Relaxed surfaces of W2AlGeSi2 (P4mm)

Miller indices refer to the conventional cell with roughly a = 3.2 Å, c = 8.1 Å. A slab's termination, or an adsorbate's site, needn't be the most stable one. Unless it was free, the lattice is the bulk crystal's, which may come from another functional.

A (001) slab (2 Al, 2 Ge, 4 Si and 4 W atoms), relaxed in r2SCAN with the first 4 atoms held:
12
Lattice="3.2361 0 0 0 3.2361 0 0 0 29.5928" pbc="T T F"
W 0 0 12.655
Al 1.618 1.618 14.097
Ge 0 0 15.496
W 1.618 1.618 16.918
Ge 0 0 7.443
W 1.618 1.618 8.844
Si 0 0 10.099
Si 1.618 1.618 11.444
Si 0 0 18.196
Si 1.618 1.618 19.524
W 0 0 20.758
Al 1.618 1.618 22.112
